Relaxed point defects in Y2SiO5 (C2/c)

Each is one defect in a periodic cell, named by the atoms that it adds and removes. Nearby atoms may have rearranged, and its site needn't be the most stable one. Unless it was free, the lattice is the bulk crystal's, which may come from another functional.

One interstitial Ag atom (AgO60Si12Y24, charge +1), loosely relaxed in r2SCAN:
97
Lattice="-5.5571 0 8.8217 -7.2155 10.1085 -0.0011 -7.2155 -10.1085 -0.0011" pbc="T T T"
Y -7.929 -8.445 0.304
Y -7.918 -1.802 0.264
Y -7.928 5.043 0.286
O -3.241 3.828 0.538
O -3.246 -2.875 0.56
O -10.57 0.517 0.619
O -8.037 -4.022 0.906
O -8.07 2.697 0.926
O -8.042 9.487 0.901
O -6.665 -6.749 1.248
O -6.623 -0.106 1.211
O -6.709 6.737 1.217
Y -10.179 -4.215 1.444
Y -2.938 -0.804 1.431
Y -10.302 2.717 1.401
O -9.97 -1.93 1.515
O -12.54 -1.024 1.537
O -5.253 2.381 1.515
O -5.238 -4.348 1.552
O -2.709 1.45 1.58
O -9.909 4.871 1.58
Si -10.994 -0.651 1.685
Si -3.687 2.762 1.681
Si -10.902 6.179 1.712
Ag -8.606 0.56 2.208
Si -6.219 -0.649 2.717
Si -13.523 2.762 2.72
Si -6.308 6.179 2.692
O -14.502 1.452 2.825
O -7.3 4.871 2.826
O -11.971 -4.347 2.851
O -7.241 -1.929 2.884
O -4.673 -1.024 2.864
O -11.957 2.38 2.887
Y -7.031 -4.216 2.957
Y -14.271 -0.801 2.974
Y -6.91 2.717 3
O -10.545 -6.748 3.153
O -10.591 -0.111 3.193
O -10.502 6.739 3.186
O -9.173 -4.022 3.497
O -9.142 2.693 3.477
O -9.169 9.487 3.504
O -13.963 -2.874 3.843
O -6.64 0.517 3.786
O -13.966 3.829 3.863
Y -9.28 -8.444 4.101
Y -9.295 -1.804 4.139
Y -9.282 5.045 4.116
Y -10.738 -5.02 4.711
Y -10.719 1.735 4.736
Y -10.688 8.471 4.725
O -6.025 -3.836 4.958
O -13.242 -0.444 4.983
O -5.968 2.938 5.007
O -10.819 -9.455 5.318
O -10.834 -2.744 5.326
O -10.821 4.005 5.3
O -9.466 -6.694 5.615
O -9.444 0.025 5.619
O -9.481 6.75 5.663
Y -12.96 -2.53 5.846
Y -5.731 0.833 5.866
Y -12.956 4.206 5.864
O -8.031 4.348 5.939
O -12.716 -4.789 6.01
O -8.035 -2.396 5.957
O -5.503 -1.436 5.975
O -15.256 1.008 5.957
O -12.711 1.935 6.023
Si -13.683 -6.109 6.139
Si -6.467 -2.763 6.097
Si -13.698 0.618 6.128
Si -9.085 -6.109 7.085
Si -16.3 -2.764 7.129
Si -9.071 0.617 7.096
O -10.052 -4.79 7.217
O -17.266 -1.437 7.249
O -10.058 1.933 7.201
O -14.732 -2.396 7.266
O -7.513 1.008 7.268
O -14.736 4.349 7.284
Y -9.808 -2.531 7.379
Y -17.037 0.833 7.358
Y -9.812 4.204 7.359
O -13.302 -6.696 7.607
O -13.325 0.027 7.606
O -13.286 6.749 7.562
O -11.949 -9.456 7.905
O -11.933 -2.742 7.9
O -11.946 4.007 7.921
O -9.526 -0.444 8.243
O -16.797 2.937 8.216
O -16.743 -3.839 8.265
Y -12.03 -5.02 8.515
Y -12.052 1.738 8.489
Y -12.082 8.47 8.499

One interstitial Ag atom (AgO60Si12Y24, charge +3), loosely relaxed in r2SCAN:
97
Lattice="-5.5571 0 8.8217 -7.2155 10.1085 -0.0011 -7.2155 -10.1085 -0.0011" pbc="T T T"
Y -7.965 -1.821 0.242
Y -7.831 -8.506 0.329
Y -7.972 5.032 0.298
O -3.231 -2.91 0.535
O -10.62 0.666 0.639
O -3.171 3.844 0.578
O -8.019 -4.039 0.947
O -7.987 9.432 0.923
O -5.092 2.124 1.243
O -7.73 2.685 1.167
O -6.259 -6.954 1.258
O -7.039 -0.001 1.322
O -6.718 6.704 1.256
Y -10.196 -4.174 1.422
O -9.952 -1.893 1.423
Y -2.912 -0.835 1.416
Y -11.023 2.851 1.403
O -9.945 4.802 1.52
O -5.225 -4.414 1.559
O -2.564 1.434 1.574
Si -3.61 2.66 1.578
O -12.438 -0.963 1.692
Si -10.884 -0.57 1.673
Si -10.89 6.147 1.684
Ag -8.6 1.251 2.216
O -4.772 -0.964 2.72
Si -6.323 -0.558 2.743
Si -6.327 6.148 2.729
O -14.655 1.456 2.825
Si -13.595 2.672 2.829
O -12.006 -4.467 2.851
O -7.298 4.822 2.9
Y -7.018 -4.158 2.994
O -7.264 -1.875 3.006
Y -14.289 -0.816 3.001
Y -6.175 2.888 3.005
O -10.934 -6.969 3.15
O -10.177 -0.007 3.094
O -12.124 2.108 3.166
O -10.485 6.708 3.152
O -9.49 2.672 3.26
O -9.203 -4.045 3.471
O -9.216 9.431 3.494
O -6.575 0.69 3.766
O -14.022 3.857 3.832
O -13.947 -2.888 3.87
Y -9.382 -8.508 4.085
Y -9.256 5.019 4.117
Y -9.253 -1.825 4.179
Y -10.759 -4.999 4.741
Y -10.754 8.418 4.686
Y -10.757 1.634 4.829
O -5.978 -3.872 4.985
O -13.159 -0.425 4.95
O -5.871 2.933 5.168
O -10.855 -9.523 5.319
O -10.847 -2.757 5.313
O -10.792 3.918 5.29
O -9.416 -6.656 5.491
O -9.512 6.708 5.642
O -9.41 -0.051 5.669
Y -12.959 -2.522 5.868
Y -5.749 0.774 5.911
O -15.265 0.956 5.886
Y -12.957 4.168 5.862
O -8.024 -2.474 5.977
O -5.517 -1.466 5.965
O -8.043 4.273 5.956
O -12.745 -4.779 6.095
Si -6.449 -2.806 6.125
Si -13.712 0.587 6.099
O -12.73 1.911 6.082
Si -13.692 -6.115 6.244
Si -9.078 -6.123 6.994
Si -16.319 -2.814 7.108
Si -9.056 0.58 7.138
O -10.037 -4.796 7.153
O -10.049 1.898 7.167
O -14.747 -2.467 7.258
O -17.258 -1.479 7.262
Y -17.013 0.76 7.319
O -7.503 0.963 7.339
O -14.73 4.291 7.279
Y -9.807 -2.533 7.372
Y -9.812 4.158 7.381
O -13.363 -0.048 7.567
O -13.254 6.719 7.592
O -13.349 -6.659 7.742
O -11.912 -9.519 7.916
O -11.923 -2.744 7.927
O -11.983 3.93 7.957
O -16.873 2.91 8.065
O -16.782 -3.881 8.249
O -9.586 -0.445 8.286
Y -12.028 1.645 8.418
Y -12.022 -4.988 8.501
Y -12.011 8.42 8.551

One interstitial Ag atom (AgO60Si12Y24, charge -1), loosely relaxed in r2SCAN:
97
Lattice="-5.5571 0 8.8217 -7.2155 10.1085 -0.0011 -7.2155 -10.1085 -0.0011" pbc="T T T"
Y -7.941 -8.488 0.29
Y -7.875 -1.767 0.348
Y -7.963 4.982 0.268
O -3.273 -2.929 0.578
O -3.215 3.798 0.555
O -10.893 0.478 0.682
O -8.034 -4.037 0.922
O -8.032 2.799 0.86
O -8.068 9.45 0.897
O -6.153 -0.294 1.051
O -6.692 -6.791 1.238
O -6.749 6.625 1.204
Y -10.181 -4.218 1.431
Y -2.969 -0.847 1.419
Y -10.209 2.571 1.412
O -12.637 -1.231 1.491
O -5.265 2.412 1.522
O -9.928 4.793 1.527
O -5.248 -4.402 1.578
O -10.054 -1.959 1.59
O -2.737 1.41 1.573
Si -3.693 2.74 1.695
Si -10.899 6.099 1.722
Si -11.137 -0.711 1.774
Ag -8.609 0.401 2.211
Si -6.078 -0.71 2.632
Si -13.519 2.74 2.709
Si -6.315 6.099 2.683
O -11.966 -4.402 2.827
O -7.16 -1.958 2.816
O -14.477 1.411 2.833
O -4.578 -1.23 2.912
O -11.947 2.412 2.881
O -7.286 4.794 2.877
Y -7.033 -4.216 2.974
Y -14.242 -0.845 2.986
Y -7.003 2.574 2.991
O -10.522 -6.793 3.167
O -10.465 6.623 3.201
O -11.069 -0.299 3.357
O -9.18 -4.037 3.484
O -9.182 2.802 3.545
O -9.145 9.451 3.509
O -6.32 0.48 3.723
O -13.942 -2.93 3.827
O -13.995 3.799 3.85
Y -9.272 -8.487 4.117
Y -9.344 -1.771 4.06
Y -9.249 4.983 4.139
Y -10.74 -5.034 4.693
Y -10.718 1.683 4.682
Y -10.646 8.41 4.736
O -6.005 -3.888 4.966
O -6.025 2.878 5.012
O -13.414 -0.547 5.083
O -10.789 -9.507 5.329
O -10.846 -2.771 5.333
O -10.824 3.979 5.342
O -9.508 -6.714 5.609
O -9.383 0.049 5.552
O -9.411 6.73 5.667
Y -5.703 0.783 5.827
Y -12.947 4.139 5.848
Y -12.981 -2.595 5.874
O -8.044 -2.431 5.881
O -12.713 -4.841 5.988
O -5.497 -1.488 5.979
O -15.284 1.058 6.011
O -12.704 1.855 5.987
O -8.028 4.324 6.009
Si -13.681 -6.158 6.149
Si -6.483 -2.8 6.077
Si -13.747 0.594 6.179
Si -9.024 0.594 7.049
Si -9.09 -6.159 7.08
O -10.058 -4.841 7.242
Si -16.289 -2.799 7.15
O -17.276 -1.488 7.247
O -7.487 1.056 7.215
O -10.066 1.856 7.239
O -14.743 4.323 7.219
O -14.728 -2.429 7.347
Y -9.791 -2.593 7.355
Y -17.067 0.785 7.401
Y -9.824 4.14 7.381
O -13.264 -6.715 7.619
O -13.358 6.727 7.559
O -13.39 0.05 7.677
O -11.982 -9.506 7.897
O -11.926 -2.768 7.898
O -11.946 3.978 7.884
O -9.359 -0.545 8.146
O -16.746 2.878 8.216
O -16.767 -3.888 8.26
Y -12.033 -5.032 8.534
Y -12.052 1.685 8.543
Y -12.125 8.411 8.49

One interstitial Ag atom (AgO60Si12Y24, atomic moments summing to 0.8 μB), loosely relaxed in r2SCAN:
97
Lattice="-5.5571 0 8.8217 -7.2155 10.1085 -0.0011 -7.2155 -10.1085 -0.0011" pbc="T T T"
Y -7.932 -8.443 0.293
Y -7.896 -1.759 0.313
Y -7.944 5.024 0.278
O -3.221 3.839 0.543
O -3.254 -2.879 0.571
O -10.737 0.518 0.659
O -8.038 -4.005 0.915
O -8.049 2.763 0.894
O -8.055 9.49 0.899
O -6.344 -0.186 1.112
O -6.685 -6.739 1.245
O -6.732 6.699 1.206
Y -10.18 -4.191 1.439
Y -2.953 -0.799 1.42
Y -10.262 2.668 1.407
O -12.599 -1.115 1.506
O -5.255 2.431 1.517
O -5.241 -4.347 1.563
O -10.012 -1.916 1.56
O -2.721 1.456 1.576
O -9.917 4.853 1.556
Si -11.078 -0.663 1.738
Si -3.685 2.78 1.686
Si -10.898 6.162 1.718
Ag -8.606 0.503 2.209
Si -6.132 -0.662 2.665
Si -13.525 2.78 2.715
Si -6.313 6.162 2.684
O -11.97 -4.348 2.839
O -7.199 -1.915 2.844
O -14.49 1.457 2.826
O -7.294 4.854 2.847
O -4.611 -1.114 2.896
O -11.955 2.43 2.885
Y -7.031 -4.189 2.962
Y -14.256 -0.797 2.982
Y -6.948 2.671 2.994
O -10.525 -6.74 3.157
O -10.478 6.699 3.196
O -10.868 -0.188 3.291
O -9.174 -4.005 3.488
O -9.162 2.762 3.51
O -9.155 9.49 3.503
O -6.472 0.519 3.743
O -13.956 -2.878 3.831
O -13.988 3.84 3.859
Y -9.278 -8.443 4.11
Y -9.316 -1.761 4.091
Y -9.267 5.024 4.125
Y -10.736 -4.996 4.702
Y -10.727 1.731 4.715
Y -10.664 8.459 4.734
O -6.015 -3.839 4.957
O -13.331 -0.472 5.039
O -5.991 2.93 5.009
O -10.803 -9.46 5.321
O -10.838 -2.728 5.328
O -10.825 4.014 5.322
O -9.49 -6.68 5.611
O -9.397 0.069 5.574
O -9.449 6.751 5.668
Y -5.713 0.827 5.843
Y -12.969 -2.54 5.859
O -8.039 -2.389 5.922
Y -12.954 4.199 5.856
O -12.712 -4.791 5.997
O -5.498 -1.442 5.981
O -15.276 1.058 5.984
O -12.711 1.919 6.012
O -8.027 4.354 5.972
Si -13.679 -6.112 6.142
Si -6.475 -2.762 6.085
Si -13.729 0.631 6.159
Si -9.09 -6.111 7.083
Si -16.293 -2.761 7.139
Si -9.039 0.631 7.065
O -10.056 -4.792 7.228
O -17.271 -1.442 7.243
O -7.492 1.059 7.24
O -10.057 1.92 7.213
O -14.729 -2.388 7.303
O -14.741 4.355 7.252
Y -9.8 -2.539 7.366
Y -17.055 0.828 7.382
Y -9.815 4.199 7.369
O -13.279 -6.68 7.613
O -13.318 6.751 7.556
O -13.372 0.069 7.651
O -11.965 -9.459 7.903
O -11.931 -2.726 7.897
O -11.943 4.015 7.902
O -9.436 -0.472 8.186
O -16.776 2.929 8.216
O -16.753 -3.839 8.267
Y -12.034 -4.994 8.522
Y -12.043 1.732 8.51
Y -12.103 8.46 8.491

One interstitial Ag atom (AgO60Si12Y24, charge +2, atomic moments summing to 0.9 μB), loosely relaxed in r2SCAN:
97
Lattice="-5.5571 0 8.8217 -7.2155 10.1085 -0.0011 -7.2155 -10.1085 -0.0011" pbc="T T T"
Y -7.94 -1.816 0.25
Y -7.914 -8.451 0.316
Y -7.942 5.107 0.275
O -3.214 -2.889 0.546
O -3.254 3.828 0.543
O -10.554 0.538 0.607
O -8.037 -4.029 0.914
O -8.03 9.488 0.906
O -8.093 2.603 0.967
O -6.597 -6.769 1.242
O -6.752 -0.099 1.24
O -6.711 6.762 1.229
Y -10.186 -4.213 1.441
Y -2.93 -0.806 1.425
Y -10.454 2.76 1.358
O -5.228 -4.348 1.547
O -9.954 -1.93 1.484
O -5.248 2.332 1.481
O -12.503 -0.999 1.576
O -2.691 1.454 1.58
O -9.903 4.866 1.597
Si -10.949 -0.639 1.672
Si -3.687 2.747 1.671
Si -10.896 6.185 1.705
Ag -8.599 0.847 2.214
Si -6.259 -0.64 2.731
Si -13.523 2.75 2.73
Si -6.315 6.187 2.697
O -4.705 -0.999 2.822
O -14.518 1.456 2.823
O -7.314 4.872 2.809
O -11.986 -4.355 2.854
O -7.253 -1.929 2.93
O -11.961 2.336 2.916
Y -7.026 -4.211 2.962
Y -14.277 -0.801 2.975
Y -6.747 2.771 3.041
O -10.62 -6.776 3.163
O -10.465 -0.096 3.164
O -10.499 6.761 3.173
O -9.115 2.599 3.444
O -9.176 -4.033 3.488
O -9.179 9.486 3.496
O -6.648 0.545 3.791
O -13.99 -2.883 3.856
O -13.953 3.831 3.861
Y -9.296 -8.452 4.087
Y -9.272 5.106 4.13
Y -9.274 -1.819 4.15
Y -10.742 -5.015 4.712
Y -10.707 8.486 4.71
Y -10.746 1.684 4.762
O -6.015 -3.849 4.971
O -13.194 -0.429 4.956
O -5.948 2.939 5.058
O -10.829 -9.456 5.316
O -10.833 -2.748 5.322
O -10.793 3.97 5.272
O -9.427 -6.675 5.578
O -9.45 0.001 5.641
O -9.505 6.756 5.652
Y -12.954 -2.525 5.847
Y -5.74 0.818 5.888
O -15.25 0.987 5.932
Y -12.953 4.194 5.862
O -8.041 4.342 5.925
O -12.723 -4.785 6.028
O -8.031 -2.411 5.972
O -5.505 -1.437 5.968
O -12.708 1.93 6.036
Si -6.461 -2.768 6.101
Si -13.693 0.607 6.11
Si -13.693 -6.098 6.171
Si -9.077 -6.1 7.055
Si -16.309 -2.769 7.121
Si -9.075 0.605 7.114
O -10.048 -4.788 7.198
O -10.064 1.926 7.191
O -14.74 -2.408 7.25
O -17.267 -1.439 7.254
Y -17.028 0.816 7.338
O -7.519 0.99 7.292
O -14.729 4.342 7.301
Y -9.814 -2.528 7.379
Y -9.816 4.192 7.365
O -13.342 -6.674 7.647
O -13.318 0.001 7.582
O -13.264 6.757 7.57
O -11.939 -9.454 7.907
O -11.935 -2.744 7.903
O -11.975 3.974 7.954
O -16.818 2.935 8.167
O -16.751 -3.85 8.252
O -9.569 -0.434 8.266
Y -12.028 -5.012 8.512
Y -12.029 1.687 8.464
Y -12.062 8.487 8.513

One interstitial Mg atom (MgO60Si12Y24, charge +2), loosely relaxed in r2SCAN:
97
Lattice="-5.5571 0 8.8217 -7.2155 10.1085 -0.0011 -7.2155 -10.1085 -0.0011" pbc="T T T"
Y -8.264 5.066 0.247
Y -7.941 -8.468 0.312
Y -7.893 -1.697 0.325
O -3.119 -3.016 0.535
O -10.497 0.404 0.576
O -3.452 3.933 0.579
Mg -5.306 5.017 0.688
O -7.932 -3.99 0.931
O -8.106 2.803 0.907
O -8.035 9.463 0.954
O -6.69 6.475 1.173
O -6.713 -6.735 1.25
O -6.675 0.059 1.276
O -5.257 -4.301 1.535
Y -9.933 -4.183 1.502
O -12.49 -1.103 1.544
Y -2.947 -0.872 1.481
O -2.817 1.444 1.494
Y -10.231 2.461 1.479
O -9.911 -1.965 1.591
O -5.341 2.588 1.595
Si -10.936 -0.681 1.705
Si -3.732 2.775 1.718
O -10.017 4.748 1.681
Si -10.913 6.13 1.716
O -12.008 -4.485 2.662
Si -6.294 -0.58 2.734
Si -13.551 2.786 2.724
O -7.276 -1.899 2.805
O -14.572 1.5 2.842
Si -6.362 6.103 2.754
O -4.736 -0.974 2.896
O -12.015 2.308 2.874
Y -6.95 -4.151 3.005
Y -14.221 -0.728 3.003
Y -7.119 2.529 3.024
O -7.337 4.815 2.988
O -10.44 -6.746 3.141
O -10.571 -0.081 3.177
O -10.496 6.76 3.159
O -9.122 -4.026 3.526
O -9.24 2.643 3.52
O -9.152 9.458 3.532
O -13.886 -2.839 3.805
O -6.768 0.461 3.892
O -13.903 3.876 3.882
Y -9.313 -8.482 4.141
Y -9.27 -1.718 4.116
Y -9.352 4.977 4.075
Y -10.72 -5.041 4.699
Y -10.806 1.616 4.717
Y -10.71 8.441 4.754
O -5.934 -3.796 4.987
O -13.19 -0.392 5.017
O -5.92 2.897 4.95
O -10.832 -2.763 5.287
O -10.831 3.917 5.33
O -10.822 -9.519 5.353
O -9.555 -6.752 5.645
O -9.515 -0.022 5.687
O -9.538 6.638 5.728
O -7.98 4.304 5.832
O -12.697 -4.792 5.941
Y -12.949 -2.516 5.897
O -8.024 -2.402 5.916
Y -5.732 0.826 5.875
Y -12.921 4.239 5.897
O -5.491 -1.427 6.05
O -15.263 0.998 5.97
Si -13.629 -6.135 6.063
Si -6.463 -2.746 6.117
O -12.733 1.976 6.12
Si -13.703 0.643 6.169
Si -9.124 -6.174 7.098
O -10.061 -4.833 7.247
Si -16.349 -2.854 7.187
Si -9.088 0.563 7.151
Y -9.653 4.046 7.176
O -14.768 4.323 7.203
Y -9.793 -2.573 7.349
O -17.283 -1.506 7.285
O -7.537 1.011 7.274
O -10.086 1.872 7.306
O -14.771 -2.526 7.358
Y -17.03 0.781 7.391
O -13.326 -6.685 7.572
O -13.343 0.018 7.631
O -13.342 6.755 7.59
O -11.956 -9.475 7.945
O -11.928 -2.705 7.902
O -11.852 4.155 8.054
O -16.848 -3.93 8.345
O -9.471 -0.539 8.283
O -16.737 2.877 8.266
Y -12.02 -5.025 8.516
Y -12.098 8.474 8.515
Y -12.111 1.765 8.56

One interstitial Mg atom (MgO60Si12Y24), loosely relaxed in r2SCAN:
97
Lattice="-5.5571 0 8.8217 -7.2155 10.1085 -0.0011 -7.2155 -10.1085 -0.0011" pbc="T T T"
Y -7.941 -8.439 0.301
Y -7.875 -1.714 0.298
Y -8.161 5.28 0.366
O -3.167 -3.038 0.513
O -10.431 0.432 0.585
O -3.384 3.861 0.585
O -7.962 -3.989 0.918
O -8.032 2.821 0.944
Mg -5.38 4.599 0.864
O -8.044 9.643 0.85
O -6.656 0.02 1.235
O -6.708 -6.732 1.266
Y -10.029 -4.154 1.445
Y -10.162 2.515 1.443
O -5.284 -4.317 1.535
O -12.452 -1.07 1.482
Y -2.855 -0.949 1.471
O -2.793 1.38 1.477
O -9.885 -1.943 1.574
O -5.298 2.583 1.589
Si -10.905 -0.658 1.695
Si -3.67 2.708 1.728
O -10.02 4.77 1.7
Si -10.946 6.127 1.713
O -7.588 7.214 1.686
Si -6.422 6.146 2.486
O -11.931 -4.575 2.655
Si -6.269 -0.566 2.713
Si -13.517 2.75 2.722
O -7.235 -1.9 2.837
O -14.51 1.449 2.844
O -11.96 2.325 2.835
Y -14.256 -0.95 2.933
O -4.703 -0.928 2.863
Y -6.985 -4.198 2.995
Y -7.106 2.624 3.042
O -7.377 4.878 3.084
O -10.567 6.786 3.149
O -10.398 -6.842 3.161
O -10.565 -0.101 3.187
O -9.132 -4.036 3.495
O -9.216 2.644 3.513
O -9.145 9.458 3.538
O -13.53 -2.912 3.792
O -6.726 0.514 3.846
O -13.878 3.835 3.889
Y -9.255 -1.743 4.104
Y -9.345 5.037 4.062
Y -9.216 -8.505 4.155
Y -10.768 -5.053 4.629
Y -10.777 1.635 4.687
Y -10.708 8.47 4.731
O -5.941 -3.825 4.986
O -13.24 -0.432 4.983
O -5.866 2.942 4.966
O -10.775 -2.783 5.299
O -10.81 3.931 5.318
O -10.781 -9.498 5.352
O -9.478 -6.69 5.629
O -9.467 6.726 5.644
O -9.499 -0.027 5.662
Y -12.915 -2.53 5.839
O -7.964 4.313 5.832
O -7.999 -2.414 5.926
Y -5.696 0.851 5.853
Y -12.91 4.219 5.942
O -12.656 -4.792 6.035
O -5.491 -1.41 5.994
O -15.243 1.008 6.007
Si -13.617 -6.112 6.083
Si -6.433 -2.746 6.098
Si -13.685 0.615 6.137
O -12.71 1.944 6.063
Si -9.072 -6.148 7.108
Si -16.301 -2.832 7.137
Si -9.058 0.55 7.128
O -7.515 1.028 7.208
Y -9.639 4.045 7.19
O -10.039 -4.839 7.311
Y -9.784 -2.594 7.342
O -14.734 -2.444 7.298
O -17.282 -1.516 7.291
O -10.069 1.842 7.31
O -14.723 4.36 7.271
Y -17.011 0.771 7.405
O -13.341 -6.685 7.586
O -13.3 0.017 7.606
O -13.264 6.784 7.578
O -11.929 -9.438 7.905
O -11.902 -2.707 7.911
O -11.787 4.035 7.971
O -16.711 -3.979 8.238
O -16.698 2.86 8.24
O -9.394 -0.565 8.26
Y -12.032 -5.013 8.502
Y -12.113 1.747 8.536
Y -12.126 8.513 8.55

One interstitial Mg atom (MgO60Si12Y24, charge +1, atomic moments summing to 0.5 μB), loosely relaxed in r2SCAN:
97
Lattice="-5.5571 0 8.8217 -7.2155 10.1085 -0.0011 -7.2155 -10.1085 -0.0011" pbc="T T T"
Y -7.932 -8.43 0.276
Y -7.993 5.098 0.281
Y -7.966 -1.667 0.356
O -10.487 0.393 0.549
O -3.157 3.785 0.498
O -3.188 -2.971 0.561
O -8.06 -3.969 0.918
O -7.979 2.856 0.905
O -8.038 9.506 0.889
O -6.445 -0.11 1.097
O -6.718 -6.715 1.234
O -6.712 6.761 1.218
Y -10.179 -4.26 1.42
Y -2.944 -0.847 1.395
O -5.212 2.408 1.428
Y -10.095 2.472 1.436
O -5.256 -4.348 1.512
O -2.702 1.403 1.545
O -12.495 -0.983 1.552
Si -3.644 2.733 1.637
O -9.947 4.756 1.634
O -10.005 -2.001 1.654
Si -10.93 -0.639 1.721
Si -10.905 6.094 1.713
Si -6.217 -0.602 2.627
Si -13.511 2.798 2.69
Si -6.307 6.21 2.695
O -11.992 -4.41 2.828
O -7.228 -1.896 2.831
O -14.494 1.487 2.834
O -11.945 2.393 2.824
Y -7.003 -4.195 2.928
O -4.676 -0.987 2.879
Y -6.83 2.799 2.868
O -7.342 4.935 2.861
Y -14.243 -0.763 2.958
O -10.548 -6.792 3.124
O -10.558 -0.031 3.211
O -10.536 6.689 3.184
O -9.19 -4.14 3.499
O -9.166 9.452 3.471
Mg -8.631 0.671 3.602
O -9.084 2.58 3.584
O -6.649 0.581 3.722
O -13.881 -2.81 3.84
O -13.9 3.871 3.849
Y -9.382 -2.012 4.047
Y -9.293 -8.481 4.08
Y -9.313 5.002 4.115
Y -10.813 -5.11 4.72
Y -10.708 8.449 4.703
Y -10.953 1.78 4.783
O -6.023 -3.767 4.932
O -5.934 3.004 4.945
O -13.165 -0.369 4.983
O -10.809 -9.483 5.302
O -10.864 -2.809 5.346
O -10.869 3.982 5.299
O -9.3 0.17 5.433
O -9.504 -6.749 5.64
O -9.455 6.726 5.64
Y -5.68 0.891 5.849
Y -12.975 -2.49 5.899
O -8.087 -2.402 5.9
O -5.557 -1.368 5.948
O -15.294 0.95 5.907
Y -12.998 4.309 5.887
O -8.06 4.303 5.942
O -12.78 -4.746 6.012
Si -13.7 -6.1 6.114
Si -6.503 -2.701 6.066
Si -13.734 0.64 6.128
O -12.821 2.013 6.073
Si -9.028 0.628 6.998
Si -9.106 -6.162 7.112
Si -16.31 -2.784 7.115
O -17.315 -1.482 7.212
O -7.5 1.097 7.21
O -10.121 1.862 7.168
O -10.129 -4.883 7.252
O -14.761 -2.362 7.299
O -14.782 4.419 7.259
Y -9.816 -2.635 7.395
Y -17.019 0.789 7.365
Y -9.83 4.168 7.367
O -13.318 6.804 7.53
O -13.263 -6.708 7.558
O -13.365 0.048 7.596
O -11.94 -9.443 7.891
O -11.957 -2.686 7.93
O -11.957 4.087 7.899
O -9.397 -0.53 8.074
O -16.742 -3.871 8.248
O -16.667 2.843 8.253
Y -12.1 -4.981 8.507
Y -12.1 1.735 8.491
Y -12.077 8.486 8.505

One interstitial Be atom (BeO60Si12Y24, charge +2), loosely relaxed in r2SCAN:
97
Lattice="-5.5571 0 8.8217 -7.2155 10.1085 -0.0011 -7.2155 -10.1085 -0.0011" pbc="T T T"
Y -7.913 -8.487 0.313
Y -7.932 -1.971 0.321
Y -7.903 5.11 0.252
O -3.26 -2.841 0.521
Be -8.504 0.829 0.47
O -3.348 3.832 0.535
O -10.095 0.482 0.641
O -8.176 2.356 0.801
O -8.047 -4.12 0.89
O -8.009 9.457 0.935
O -6.633 6.776 1.225
O -6.658 -6.792 1.261
O -7.102 0.032 1.283
Y -2.96 -0.783 1.438
O -5.226 -4.383 1.523
Y -10.208 -4.254 1.482
O -12.381 -0.778 1.467
Y -10.325 2.729 1.5
O -9.877 4.895 1.54
O -9.937 -1.975 1.599
O -2.697 1.465 1.567
O -5.266 2.302 1.568
Si -10.803 -0.591 1.732
Si -3.706 2.754 1.697
Si -10.901 6.191 1.661
O -4.837 -0.873 2.73
Si -6.43 -0.606 2.686
Si -13.531 2.716 2.737
O -7.27 4.77 2.681
Si -6.302 6.109 2.676
O -7.274 -2.007 2.777
O -14.499 1.405 2.849
O -11.963 -4.357 2.899
O -11.969 2.333 2.917
Y -7.08 2.493 2.948
Y -7.024 -4.268 2.957
Y -14.238 -0.832 2.973
O -10.517 -6.738 3.148
O -10.518 6.789 3.131
O -10.449 -0.026 3.21
O -9.144 -4.032 3.499
O -9.19 2.806 3.456
O -9.169 9.486 3.491
O -14.035 -2.967 3.83
O -6.867 0.41 3.876
O -13.975 3.78 3.884
Y -9.272 -8.44 4.097
Y -9.252 -1.762 4.121
Y -9.246 5.09 4.086
Y -10.68 -5.023 4.724
Y -10.648 1.729 4.727
Y -10.728 8.486 4.676
O -6.091 2.858 4.939
O -6.035 -3.865 4.966
O -13.3 -0.516 5.155
O -10.826 -9.454 5.314
O -10.826 -2.743 5.302
O -10.813 4.071 5.3
O -9.488 -6.725 5.671
O -9.499 -0.035 5.691
O -9.495 6.801 5.667
Y -12.969 -2.65 5.816
Y -5.761 0.801 5.858
Y -12.943 4.173 5.855
O -8.004 4.422 5.917
O -12.655 -4.889 5.995
O -8.016 -2.386 5.976
O -5.47 -1.46 5.966
O -15.253 1.08 5.962
Si -13.684 -6.165 6.092
Si -6.454 -2.775 6.101
O -12.626 1.876 6.052
Si -13.723 0.65 6.206
Si -9.069 -6.117 7.125
Si -16.28 -2.709 7.126
Si -9.071 0.609 7.121
O -9.927 2.021 7.127
O -10.015 -4.78 7.245
Y -9.835 -2.494 7.345
O -14.703 -2.365 7.268
O -17.22 -1.373 7.271
Y -17.055 0.863 7.329
O -7.497 0.858 7.326
O -14.711 4.325 7.299
Y -9.774 4.31 7.319
O -13.319 -6.777 7.561
O -13.246 6.756 7.57
O -13.502 0.254 7.814
O -11.94 -9.461 7.89
O -11.951 -2.764 7.882
O -11.922 3.966 7.965
O -16.712 -3.779 8.275
O -9.707 -0.331 8.303
O -16.785 2.933 8.275
Y -11.782 1.77 8.422
Y -12.008 -5.094 8.491
Y -12.014 8.499 8.506
